Relaxed structures from a DFT study of a Si dangling bond (backed by three N) near the interface of Si3N4 on the polar faces of Al0.25Ga0.75N

They can include metastable forms and reference structures, such as a clean host or a free molecule. Learned potentials proposed many of the starting structures, and made any amorphous part.

A reaction's end (Al20FGa55H20N146Si50), relaxed in r2SCAN:
292
Lattice="11.4786 0 0 -0.4415 11.4701 0 -0.3003 -0.2072 23.7841" pbc="T T T"
H 7.271 10.309 0.016
N 10.195 1.202 0.473
N 0.041 6.632 0.537
N 9.174 4.409 0.679
N 6.988 1.982 0.78
N 3.832 2.716 0.832
N 0.749 3.523 0.836
N 6.094 5.016 0.773
N 2.124 8.9 0.836
N 10.56 9.682 0.814
N 4.302 11.081 0.773
N 1.634 0.418 0.939
N 3.1 5.805 0.946
N 8.299 7.37 0.916
N 5.239 8.048 0.924
N 7.466 10.422 1.001
Ga 8.741 2.497 1.241
Ga 10.137 7.859 1.325
Al 9.247 10.969 1.307
Ga 6.535 0.276 1.418
Ga 3.357 0.893 1.433
Al 0.403 1.68 1.351
Ga 5.684 3.179 1.41
Ga 10.952 4.874 1.397
Ga 7.839 5.573 1.45
Al 4.762 6.272 1.447
Ga 1.791 7.05 1.37
Al 0.837 10.189 1.407
Ga 2.577 4.097 1.455
Ga 6.983 8.633 1.542
Ga 3.899 9.333 1.494
N 8.789 2.515 3.249
N 9.226 10.938 3.226
N 0.356 1.755 3.267
N 10.963 4.846 3.309
N 10.101 7.842 3.286
N 0.859 10.077 3.318
N 6.526 0.207 3.366
N 3.489 0.955 3.379
N 5.66 3.319 3.36
N 2.574 4.055 3.402
N 7.824 5.547 3.369
N 4.824 6.327 3.37
N 1.734 7.113 3.368
N 3.894 9.322 3.42
N 6.948 8.614 3.45
Ga 1.682 0.445 3.916
Ga 10.096 1.242 3.938
Ga 6.997 2.012 3.932
Al 3.041 5.829 3.921
Ga 10.545 9.65 3.925
Ga 3.899 2.753 3.988
Ga 0.803 3.518 3.964
Ga 9.202 4.286 3.95
Al 6.086 5.057 3.975
Ga -0.034 6.61 3.988
Ga 8.332 7.344 3.975
Al 5.214 8.078 4.01
Al 2.135 8.857 3.993
Ga 7.454 10.435 3.966
Ga 4.343 11.144 4.031
N 2.997 5.844 5.847
N 1.692 0.46 5.889
N 10.096 1.228 5.891
N 6.987 1.957 5.901
N 3.894 2.75 5.929
N 0.773 3.544 5.918
N 9.252 4.3 5.899
N 6.106 5.043 5.859
N -0.032 6.559 5.939
N 8.335 7.36 5.911
N 5.19 8.13 5.89
N 2.162 8.853 5.895
N 10.535 9.652 5.877
N 7.421 10.456 5.918
N 4.368 11.13 5.983
Al 6.546 0.213 6.53
Ga 8.761 2.499 6.512
Ga 5.668 3.259 6.533
Ga 2.568 4.052 6.522
Al 10.982 4.802 6.521
Ga 7.873 5.557 6.496
Ga 4.772 6.32 6.516
Al 1.72 7.096 6.49
Ga 10.113 7.874 6.53
Ga 6.975 8.644 6.502
Al 3.892 9.366 6.521
Ga 0.83 10.145 6.547
Ga 9.21 10.916 6.54
Ga 3.452 0.963 6.562
Ga 0.384 1.738 6.556
N 6.536 0.216 8.434
N 10.991 4.791 8.416
N 7.826 5.553 8.431
N 1.726 7.096 8.379
N 6.944 8.626 8.446
N 3.921 9.329 8.411
N 3.421 1.001 8.524
N 0.417 1.7 8.527
N 8.757 2.502 8.453
N 5.63 3.284 8.491
N 2.61 4.007 8.483
N 4.827 6.315 8.475
N 10.106 7.911 8.471
N 0.846 10.192 8.52
N 9.212 10.915 8.492
Ga 9.199 4.312 9.028
Al 6.106 5.033 9.05
Ga -0.039 6.603 9.025
Ga 8.315 7.36 9.013
Al 5.221 8.091 9.028
Ga 10.087 1.235 9.109
Ga 6.98 1.998 9.091
Al 3.898 2.757 9.102
Ga 0.841 3.517 9.132
Ga 3.02 5.815 9.089
Ga 2.153 8.858 9.111
Ga 7.427 10.408 9.082
Ga 4.308 11.134 9.064
Al 1.717 0.454 9.168
Ga 10.559 9.693 9.188
N 6.128 5.002 10.943
N -0.017 6.643 10.948
N 8.343 7.382 10.921
N 5.21 8.088 10.914
N 3.902 2.765 11.001
N 9.194 4.314 10.951
N 2.964 5.842 11.036
N 7.43 10.412 11.044
N 4.262 11.05 11.004
N 1.686 0.455 11.094
N 10.068 1.296 11.053
N 7.039 1.981 11.062
N 0.817 3.495 11.132
N 2.179 8.807 11.079
N 10.558 9.755 11.207
Ga 10.966 4.868 11.526
Ga 6.464 0.168 11.588
Al 8.786 2.58 11.579
Ga 5.669 3.23 11.63
Ga 7.86 5.621 11.582
Ga 4.782 6.274 11.555
Ga 10.098 7.901 11.6
Ga 6.982 8.597 11.561
Al 3.927 9.268 11.606
Ga 3.475 0.969 11.71
Al 0.351 1.707 11.654
Al 1.669 7.071 11.675
Ga 2.603 4.058 11.782
Ga 9.13 11.026 11.756
Ga 0.943 10.118 11.868
H 0.227 1.509 13.232
H 3.721 1.126 13.288
N 6.092 0.011 13.419
N 8.941 2.947 13.385
N 6.978 8.284 13.448
N 10.792 5.203 13.452
N 8.073 5.773 13.497
N 5.005 6.112 13.453
N 1.393 7.153 13.546
N 9.991 7.82 13.493
N 4.056 8.696 13.555
N 5.574 3.145 13.725
N 2.951 4.278 13.656
N 9.021 -0.001 13.801
N 1.571 9.833 13.814
H 6.547 3.395 13.94
H -0.018 4.537 13.871
Si 9.146 4.568 13.934
H 4.259 9.63 13.949
Si 8.394 7.418 14.005
Si 5.487 7.621 14.042
Si -0.215 6.844 14.114
Si 4.553 4.659 14.211
H 0.441 2.652 14.293
Si 2.381 8.346 14.315
Si 5.603 1.345 14.445
H 9.32 10.973 14.352
Si 6.955 11.186 14.482
Si 8.837 1.723 14.564
N 0.549 3.39 15.002
N 7.258 1.387 15.143
Si 2.17 3.9 15.118
Si 0.893 10.607 15.108
N 1.523 0.808 15.375
N 10.667 10.651 15.532
N 9.2 4.323 15.602
N 3.367 2.74 15.706
N 8.463 7.861 15.711
N 4.656 0.467 15.768
N 10.092 1.839 15.769
N 5.687 7.658 15.754
N 6.586 10.18 15.785
N 4.707 4.838 15.943
N -0.385 6.796 15.867
Si 10.614 3.46 16.026
N 2.804 8.049 16.004
Si -0.103 0.811 16.135
Si 3.021 1.179 16.142
H 9.041 5.117 16.208
N 1.947 5.256 16.243
Si 7.034 8.592 16.293
Si 9.804 7.589 16.747
Si 4.368 7.931 16.746
N 1.282 10.025 16.749
Si 4.536 3.347 16.838
Si 5.266 10.866 16.775
H 6.422 2.071 16.923
Si 0.498 5.755 17.003
Si 3.44 5.396 17.051
Si -0.369 10.202 17.152
N 4.242 9.579 17.382
N 11.072 4.212 17.468
Si 2.506 9.168 17.45
N 5.696 2.37 17.58
H 6.811 6.049 17.688
N 2.595 1.353 17.791
N 10.298 8.919 17.794
N -0.147 0.32 17.861
N 9.398 6.437 17.939
N 4.05 6.704 17.949
N 6.856 0.125 18.027
N 7.086 8.773 18.005
N 3.487 4.006 18.051
H 2.039 0.615 18.196
N 0.605 6.749 18.441
H 8.748 2.141 18.497
Si 7.927 5.998 18.646
Si 7.374 10.364 18.733
Si 2.663 2.736 18.791
Si 10.061 3.889 18.907
Si 5.922 1.279 19.006
N 9.64 2.209 18.98
N 8.354 4.433 19.198
Si 10.566 6.515 19.223
N 2.103 8.852 19.188
Si 10.36 0.688 19.276
N 8.978 10.675 19.361
Si 10.11 9.299 19.497
Si 6.499 8.132 19.567
Si 4.274 6.287 19.673
N 4.978 -0.053 19.806
N 1.285 3.03 19.818
Si 1.604 7.27 19.793
N 10.926 4.982 19.933
N 3.792 2.315 19.993
N 5.424 4.903 19.999
N 2.564 5.863 20.128
N 7.496 6.868 20.097
N 4.888 7.94 20.104
N 6.395 2.481 20.228
N 9.9 7.773 20.171
N 6.64 9.76 20.171
Si 7.101 4.053 20.285
N 2.139 0.322 20.365
Si 1.716 10.067 20.434
Si 1.122 4.657 20.467
N -0.029 9.891 20.454
Si 3.772 0.748 20.65
Si 4.891 3.378 20.601
Si 4.782 9.739 20.652
Si 1.125 1.6 20.907
N 10.985 0.94 20.998
H -0.39 10.704 20.97
Si 8.691 7.38 21.321
N 0.704 7.372 21.416
H 0.163 8.236 21.374
N 3.138 9.882 21.526
Si 7.261 10.099 21.769
N 8.365 0.29 22.011
N 7.342 4.324 22.037
N 0.772 4.832 22.182
N 9.543 6.032 22.216
N 8.213 8.757 22.174
H 7.56 0.834 22.345
N 4.073 0.945 22.329
N 4.516 3.651 22.267
N 5.531 10.153 22.258
Si 9.804 1.26 22.371
N 1.668 2.302 22.393
N 10.105 3.04 22.377
F 5.461 6.222 22.438
Si -0.164 6.246 22.499
Si 8.959 4.409 22.689
Si 5.785 4.694 22.823
Si 4.05 10.829 22.807
Si 3.421 2.414 22.895
Si 0.369 3.354 22.896
H 1.901 8.672 23.598
H 10.205 9.451 23.574
H 7.936 7.316 23.689
H 4.971 7.875 23.687

A reaction's end (Al20FGa55H21N146Si50, net moment 1 μB), relaxed in HSE06:
293
Lattice="11.4786 0 0 -0.4415 11.4701 0 -0.3003 -0.2072 23.7841" pbc="T T T"
H 7.301 10.317 0.018
N 10.202 1.206 0.471
N 0.046 6.635 0.53
N 9.178 4.411 0.671
N 6.993 1.984 0.799
N 3.83 2.719 0.829
N 0.758 3.531 0.83
N 6.085 5.042 0.759
N 2.128 8.899 0.85
N 10.567 9.686 0.823
N 4.307 11.076 0.768
N 3.102 5.821 0.921
N 8.312 7.378 0.917
N 5.255 8.045 0.943
N 1.639 0.42 0.956
N 7.476 10.427 1.004
Ga 8.746 2.501 1.236
Al 0.408 1.683 1.349
Ga 10.143 7.863 1.327
Al 9.256 10.975 1.315
Ga 6.54 0.276 1.416
Ga 3.367 0.893 1.431
Ga 5.689 3.197 1.384
Ga 2.578 4.09 1.449
Ga 10.952 4.876 1.387
Ga 7.837 5.579 1.431
Ga 1.769 7.068 1.399
Al 0.843 10.193 1.417
Al 4.786 6.279 1.479
Ga 6.995 8.637 1.542
Ga 3.908 9.331 1.496
N 8.794 2.518 3.248
N 9.231 10.941 3.233
N 0.362 1.762 3.267
N 5.663 3.324 3.349
N 10.966 4.85 3.302
N 10.107 7.843 3.29
N 0.864 10.076 3.326
N 6.529 0.206 3.366
N 3.496 0.96 3.379
N 2.58 4.072 3.39
N 7.825 5.55 3.359
N 4.815 6.324 3.383
N 1.74 7.108 3.374
N 3.898 9.325 3.424
N 6.952 8.615 3.452
Ga 1.689 0.45 3.911
Ga 10.101 1.246 3.937
Ga 7 2.015 3.92
Ga 9.203 4.289 3.945
Ga 10.549 9.65 3.928
Ga 3.906 2.76 3.981
Ga 0.805 3.526 3.958
Al 6.092 5.053 3.973
Al 3.041 5.83 3.952
Ga -0.036 6.608 3.993
Ga 8.333 7.344 3.974
Al 5.218 8.084 4.014
Al 2.142 8.859 3.999
Ga 7.456 10.438 3.967
Ga 4.347 11.148 4.033
N 1.695 0.462 5.886
N 10.099 1.229 5.889
N 6.988 1.96 5.895
N 3.894 2.754 5.923
N 0.778 3.547 5.913
N 9.254 4.302 5.895
N 6.108 5.044 5.857
N 2.999 5.844 5.861
N -0.029 6.56 5.94
N 8.337 7.361 5.911
N 5.194 8.129 5.892
N 2.164 8.852 5.898
N 10.537 9.652 5.879
N 7.424 10.457 5.919
N 4.37 11.131 5.983
Al 6.549 0.215 6.529
Ga 8.762 2.5 6.508
Ga 5.669 3.259 6.529
Ga 2.569 4.049 6.527
Al 10.984 4.802 6.52
Ga 7.876 5.559 6.495
Ga 4.779 6.321 6.519
Al 1.721 7.097 6.497
Ga 10.114 7.876 6.532
Ga 6.978 8.646 6.502
Al 3.896 9.366 6.522
Ga 0.832 10.148 6.546
Ga 9.212 10.918 6.54
Ga 3.454 0.966 6.56
Ga 0.386 1.739 6.552
N 6.538 0.216 8.432
N 8.758 2.502 8.449
N 10.992 4.79 8.415
N 7.827 5.553 8.43
N 1.726 7.096 8.383
N 6.946 8.626 8.446
N 3.923 9.329 8.411
N 3.424 1.002 8.521
N 0.417 1.701 8.522
N 5.631 3.284 8.487
N 2.611 4.007 8.483
N 4.827 6.315 8.475
N 10.106 7.91 8.472
N 0.846 10.191 8.517
N 9.212 10.914 8.491
Ga 9.199 4.309 9.026
Ga -0.04 6.602 9.025
Ga 8.313 7.359 9.014
Al 5.223 8.09 9.028
Ga 10.088 1.235 9.105
Ga 6.981 1.999 9.089
Al 3.898 2.757 9.103
Ga 0.843 3.515 9.13
Al 6.107 5.032 9.05
Ga 3.022 5.815 9.092
Ga 2.154 8.858 9.109
Ga 7.427 10.409 9.083
Ga 4.311 11.134 9.062
Al 1.718 0.454 9.164
Ga 10.56 9.694 9.189
N 9.195 4.312 10.948
N 6.127 4.999 10.943
N -0.02 6.64 10.947
N 8.341 7.38 10.921
N 5.209 8.084 10.915
N 10.067 1.294 11.047
N 3.902 2.765 11.002
N 2.963 5.841 11.037
N 7.429 10.41 11.045
N 4.264 11.046 11.001
N 1.685 0.451 11.085
N 7.037 1.98 11.058
N 0.819 3.496 11.125
N 2.176 8.806 11.075
N 10.556 9.754 11.207
Ga 10.967 4.864 11.525
Ga 6.464 0.167 11.59
Al 0.353 1.707 11.644
Al 8.786 2.578 11.573
Ga 5.668 3.228 11.629
Ga 7.86 5.618 11.579
Ga 4.782 6.27 11.558
Ga 10.095 7.899 11.6
Ga 6.981 8.594 11.563
Al 3.925 9.264 11.601
Ga 3.474 0.965 11.703
Al 1.667 7.071 11.675
Ga 2.603 4.057 11.784
Ga 9.13 11.027 11.753
Ga 0.941 10.116 11.865
H 0.237 1.508 13.222
H 3.701 1.118 13.284
N 6.096 0.026 13.422
N 8.941 2.944 13.378
N 10.794 5.197 13.45
N 6.972 8.273 13.448
N 8.074 5.765 13.492
N 5.008 6.101 13.454
N 1.384 7.155 13.546
N 9.983 7.81 13.491
N 4.051 8.685 13.552
N 5.569 3.138 13.732
N 2.946 4.282 13.66
N 9.02 0.004 13.803
N 1.57 9.831 13.812
H 6.539 3.393 13.946
H -0.02 4.534 13.875
Si 9.15 4.563 13.926
H 4.256 9.617 13.946
Si 8.387 7.407 14.004
Si 5.482 7.612 14.041
Si -0.223 6.838 14.111
Si 4.546 4.653 14.218
H 0.453 2.652 14.305
Si 2.377 8.344 14.314
H 9.317 10.983 14.357
Si 5.611 1.354 14.455
Si 6.955 11.194 14.486
Si 8.842 1.726 14.563
N 0.555 3.393 15.008
N 7.264 1.39 15.148
Si 2.174 3.91 15.129
Si 0.897 10.606 15.107
N 1.529 0.807 15.378
N 10.672 10.657 15.524
N 9.201 4.315 15.592
N 3.369 2.746 15.705
N 8.455 7.854 15.708
N 4.66 0.477 15.766
N 10.102 1.84 15.761
N 5.681 7.656 15.751
N 6.583 10.18 15.782
N 4.695 4.84 15.949
N -0.397 6.787 15.86
Si 10.615 3.461 16.021
N 2.802 8.045 16.005
Si -0.095 0.812 16.132
Si 3.025 1.185 16.142
H 9.036 5.104 16.201
N 1.942 5.253 16.263
Si 7.027 8.591 16.286
Si 9.796 7.582 16.744
Si 4.367 7.929 16.749
N 1.276 10.02 16.743
Si 4.533 3.347 16.839
Si 5.265 10.868 16.772
H 6.414 2.055 16.921
Si 0.481 5.755 17.003
Si 3.436 5.396 17.068
Si -0.374 10.201 17.143
Si 2.503 9.163 17.441
N 4.235 9.58 17.37
N 11.06 4.218 17.463
N 5.689 2.362 17.573
H 6.792 6.053 17.698
N 2.594 1.359 17.787
N 10.284 8.92 17.779
N -0.148 0.317 17.854
N 9.386 6.432 17.936
N 6.839 0.123 18.026
N 4.054 6.706 17.958
N 7.075 8.773 18.001
N 3.503 4.003 18.063
H 2.035 0.623 18.189
N 0.576 6.763 18.425
H 8.742 2.144 18.516
Si 7.916 5.996 18.647
Si 7.362 10.364 18.726
Si 2.674 2.732 18.799
Si 10.054 3.895 18.899
Si 5.899 1.281 19.003
N 9.646 2.213 18.973
N 8.346 4.431 19.188
Si 10.552 6.518 19.222
N 2.102 8.846 19.176
Si 10.361 0.689 19.269
N 8.971 10.679 19.347
Si 10.098 9.302 19.479
Si 6.493 8.13 19.563
Si 4.256 6.293 19.693
N 4.978 -0.057 19.805
N 1.292 3.033 19.817
Si 1.584 7.267 19.77
N 10.922 4.983 19.926
N 3.802 2.298 19.994
N 5.413 4.922 20.065
N 2.527 5.846 20.064
N 7.487 6.863 20.098
N 4.886 7.942 20.111
N 6.385 2.488 20.214
N 9.878 7.781 20.16
N 6.639 9.757 20.166
Si 7.107 4.048 20.291
N 2.132 0.322 20.353
Si 1.121 4.665 20.45
N -0.033 9.892 20.427
Si 1.713 10.065 20.415
Si 4.887 3.37 20.619
Si 4.78 9.741 20.648
Si 3.766 0.727 20.655
Si 1.126 1.604 20.897
H -0.389 10.703 20.944
N 10.986 0.938 20.992
Si 8.68 7.378 21.316
H 0.127 8.222 21.324
N 0.674 7.363 21.375
N 3.139 9.908 21.504
Si 7.258 10.094 21.764
N 8.376 0.279 22.019
N 7.369 4.292 22.023
N 0.778 4.835 22.174
N 9.543 6.033 22.211
N 8.196 8.746 22.177
N 5.531 10.156 22.249
H 7.571 0.827 22.338
N 4.063 0.938 22.334
N 4.512 3.637 22.278
Si 9.815 1.255 22.369
N 1.666 2.298 22.39
N 10.121 3.034 22.382
Si -0.171 6.244 22.477
F 3.48 6.696 22.606
Si 8.969 4.402 22.679
Si 5.774 4.776 22.763
Si 4.05 10.825 22.799
Si 3.419 2.408 22.889
Si 0.372 3.353 22.886
H 3.096 6.113 23.355
H 1.913 8.655 23.615
H 10.217 9.461 23.585
H 7.951 7.333 23.692
H 4.934 7.832 23.705

A reaction's end (Al20FGa55H21N146Si50, net moment 1 μB), relaxed in HSE06:
293
Lattice="11.4786 0 0 -0.4415 11.4701 0 -0.3003 -0.2072 23.7841" pbc="T T T"
H 7.28 10.316 0.012
N 10.196 1.199 0.463
N 0.042 6.636 0.512
N 9.166 4.408 0.663
N 6.978 1.983 0.782
N 3.82 2.723 0.817
N 0.746 3.524 0.822
N 6.086 5.015 0.763
N 2.118 8.904 0.84
N 10.553 9.685 0.823
N 4.299 11.078 0.758
N 1.632 0.419 0.945
N 3.088 5.807 0.853
N 8.289 7.376 0.906
N 5.228 8.051 0.92
N 7.461 10.422 0.998
Ga 8.736 2.486 1.25
Al 0.387 1.669 1.347
Ga 10.123 7.862 1.329
Al 9.241 10.977 1.318
Ga 6.535 0.278 1.422
Ga 3.357 0.886 1.431
Ga 5.682 3.174 1.414
Ga 10.933 4.873 1.395
Ga 7.846 5.575 1.445
Ga 1.719 7.098 1.403
Al 0.822 10.198 1.421
Ga 2.541 4.027 1.477
Al 4.816 6.285 1.454
Ga 6.984 8.639 1.548
Ga 3.895 9.347 1.499
N 9.218 10.937 3.234
N 0.355 1.758 3.265
N 8.775 2.519 3.258
N 10.954 4.843 3.308
N 4.782 6.316 3.344
N 10.096 7.84 3.29
N 0.855 10.07 3.325
N 6.517 0.206 3.368
N 3.485 0.961 3.376
N 5.649 3.32 3.359
N 2.571 4.082 3.386
N 7.807 5.552 3.364
N 1.746 7.095 3.351
N 3.886 9.325 3.419
N 6.933 8.61 3.451
Ga 1.678 0.446 3.919
Ga 10.087 1.245 3.938
Ga 6.993 2.01 3.942
Ga 10.535 9.648 3.935
Ga 3.897 2.754 3.995
Ga 0.784 3.52 3.971
Ga 9.187 4.285 3.96
Al 6.077 5.051 3.975
Al 3.029 5.827 3.983
Ga -0.05 6.601 3.992
Ga 8.323 7.345 3.983
Al 5.201 8.082 4.011
Al 2.134 8.858 4
Ga 7.446 10.437 3.975
Ga 4.339 11.149 4.039
N 1.69 0.458 5.89
N 10.091 1.227 5.893
N 6.975 1.957 5.911
N 3.884 2.753 5.93
N 0.773 3.543 5.921
N 9.244 4.303 5.909
N 6.094 5.047 5.856
N 2.991 5.841 5.872
N -0.032 6.558 5.938
N 8.327 7.36 5.917
N 5.182 8.122 5.887
N 2.157 8.845 5.896
N 10.531 9.65 5.885
N 7.413 10.455 5.926
N 4.36 11.127 5.987
Al 6.539 0.212 6.54
Ga 8.756 2.497 6.515
Ga 5.66 3.259 6.539
Ga 2.559 4.043 6.543
Al 10.977 4.801 6.527
Ga 7.865 5.558 6.503
Ga 4.772 6.322 6.533
Al 1.711 7.096 6.508
Ga 10.106 7.873 6.536
Ga 6.968 8.644 6.508
Al 3.888 9.362 6.525
Ga 9.204 10.917 6.545
Ga 3.445 0.962 6.569
Ga 0.377 1.733 6.56
Ga 0.824 10.146 6.552
N 6.529 0.214 8.442
N 10.988 4.789 8.422
N 7.818 5.552 8.438
N 1.721 7.095 8.39
N 3.917 9.326 8.414
N 3.418 1.001 8.529
N 0.413 1.698 8.531
N 8.752 2.5 8.457
N 5.623 3.285 8.495
N 2.606 4.006 8.494
N 4.821 6.315 8.484
N 10.1 7.908 8.477
N 6.938 8.624 8.451
N 0.844 10.19 8.524
N 9.206 10.913 8.498
Ga 9.193 4.309 9.029
Ga -0.046 6.601 9.03
Ga 8.307 7.358 9.018
Al 5.218 8.09 9.036
Ga 10.082 1.234 9.111
Ga 6.976 1.998 9.093
Al 3.893 2.755 9.111
Ga 0.836 3.512 9.137
Al 6.101 5.031 9.059
Ga 3.016 5.814 9.099
Ga 2.15 8.857 9.115
Ga 7.422 10.407 9.087
Ga 4.305 11.131 9.068
Al 1.713 0.453 9.172
Ga 10.555 9.692 9.191
N 8.339 7.379 10.927
N 5.208 8.084 10.921
N 3.9 2.762 11.008
N 9.192 4.312 10.953
N 6.124 4.999 10.95
N 2.961 5.84 11.043
N -0.021 6.639 10.953
N 4.261 11.044 11.008
N 1.685 0.452 11.096
N 10.065 1.294 11.055
N 7.034 1.98 11.064
N 0.816 3.495 11.133
N 2.176 8.804 11.08
N 7.428 10.409 11.051
N 10.555 9.753 11.212
Ga 10.964 4.863 11.527
Ga 6.462 0.166 11.591
Al 0.349 1.707 11.65
Al 8.783 2.578 11.577
Ga 5.667 3.227 11.63
Ga 7.858 5.618 11.583
Ga 4.779 6.27 11.56
Ga 10.095 7.899 11.602
Ga 6.981 8.595 11.566
Al 3.923 9.263 11.605
Ga 3.473 0.964 11.709
Al 1.665 7.07 11.677
Ga 2.601 4.056 11.783
Ga 9.129 11.025 11.753
Ga 0.939 10.115 11.865
H 0.23 1.511 13.229
H 3.721 1.124 13.293
N 6.095 0.024 13.424
N 8.939 2.946 13.383
N 10.794 5.197 13.455
N 8.075 5.766 13.498
N 5.008 6.102 13.457
N 1.388 7.155 13.549
N 9.986 7.81 13.495
N 6.976 8.274 13.453
N 4.055 8.685 13.556
N 5.571 3.139 13.733
N 2.949 4.279 13.659
N 9.018 0.008 13.809
N 1.577 9.831 13.811
H 6.541 3.392 13.946
H -0.019 4.532 13.876
Si 9.151 4.564 13.93
H 4.261 9.618 13.946
Si 8.392 7.407 14.005
Si 5.486 7.611 14.041
Si -0.219 6.838 14.111
Si 4.55 4.651 14.214
H 0.451 2.651 14.305
Si 2.38 8.345 14.311
Si 5.607 1.354 14.45
H 9.316 10.984 14.358
Si 6.954 11.198 14.486
Si 8.84 1.727 14.566
N 0.556 3.389 15.011
Si 2.175 3.906 15.123
Si 0.903 10.607 15.103
N 7.26 1.392 15.15
N 1.532 0.809 15.371
N 10.679 10.655 15.52
N 9.205 4.318 15.598
N 3.372 2.747 15.706
N 8.462 7.855 15.712
N 4.662 0.478 15.769
N 10.102 1.841 15.762
N 5.688 7.656 15.752
N 6.586 10.183 15.783
N 4.702 4.839 15.946
N -0.387 6.79 15.863
Si 10.618 3.461 16.024
N 2.806 8.05 16.003
Si -0.092 0.812 16.122
Si 3.027 1.185 16.138
H 9.046 5.111 16.202
N 1.945 5.255 16.25
Si 7.034 8.594 16.283
Si 9.807 7.586 16.742
Si 4.371 7.936 16.741
N 1.286 10.029 16.742
Si 4.535 3.35 16.838
Si 5.27 10.872 16.77
H 6.411 2.06 16.916
Si 3.439 5.399 17.049
Si 0.49 5.753 16.999
Si -0.365 10.205 17.139
Si 2.51 9.168 17.436
N 4.242 9.583 17.37
N 11.068 4.221 17.466
N 5.692 2.367 17.576
H 6.817 6.056 17.687
N -0.142 0.321 17.844
N 2.594 1.362 17.784
N 10.305 8.919 17.782
N 9.408 6.436 17.94
N 4.049 6.709 17.945
N 6.85 0.128 18.023
N 7.086 8.778 17.997
N 3.496 4.013 18.057
H 2.031 0.627 18.184
N 0.609 6.747 18.434
H 8.756 2.154 18.48
Si 7.935 6.005 18.643
Si 7.374 10.369 18.721
Si 2.671 2.738 18.786
Si 10.066 3.898 18.903
Si 5.915 1.285 19
N 9.648 2.218 18.96
N 8.359 4.442 19.201
Si 10.573 6.522 19.223
N 2.11 8.852 19.173
Si 10.368 0.695 19.257
N 8.982 10.681 19.34
Si 10.112 9.306 19.48
Si 6.504 8.138 19.556
Si 4.279 6.296 19.66
N 4.986 -0.051 19.801
N 1.296 3.041 19.81
Si 1.609 7.272 19.773
N 10.936 4.987 19.935
N 3.797 2.309 19.988
N 5.424 4.911 20.005
N 2.571 5.871 20.129
N 7.498 6.872 20.09
N 4.894 7.946 20.092
N 6.391 2.495 20.219
N 9.901 7.782 20.165
N 6.645 9.765 20.161
N 2.143 0.324 20.348
Si 7.095 4.069 20.275
N -0.022 9.895 20.432
Si 1.721 10.069 20.412
Si 1.132 4.666 20.456
Si 3.774 0.739 20.643
Si 4.889 3.38 20.592
Si 4.79 9.748 20.638
Si 1.129 1.605 20.883
H -0.379 10.71 20.944
N 10.994 0.946 20.967
Si 8.69 7.386 21.309
H 0.163 8.23 21.343
N 0.704 7.366 21.387
N 3.144 9.894 21.505
Si 7.268 10.1 21.759
N 8.38 0.281 22.006
N 7.337 4.334 22.027
N 0.796 4.838 22.187
N 9.541 6.03 22.2
N 8.205 8.752 22.167
N 5.534 10.153 22.243
H 7.577 0.836 22.318
N 4.073 0.942 22.322
N 4.5 3.655 22.262
Si 9.832 1.241 22.37
N 1.668 2.304 22.376
N 10.11 3.039 22.369
F 5.398 6.202 22.447
Si -0.176 6.247 22.471
Si 8.958 4.407 22.679
Si 5.787 4.682 22.81
Si 4.054 10.827 22.792
Si 3.413 2.402 22.877
Si 0.357 3.344 22.878
H 2.74 5.563 23.617
H 1.876 8.691 23.603
H 10.204 9.466 23.585
H 7.932 7.334 23.681
H 4.978 7.892 23.686
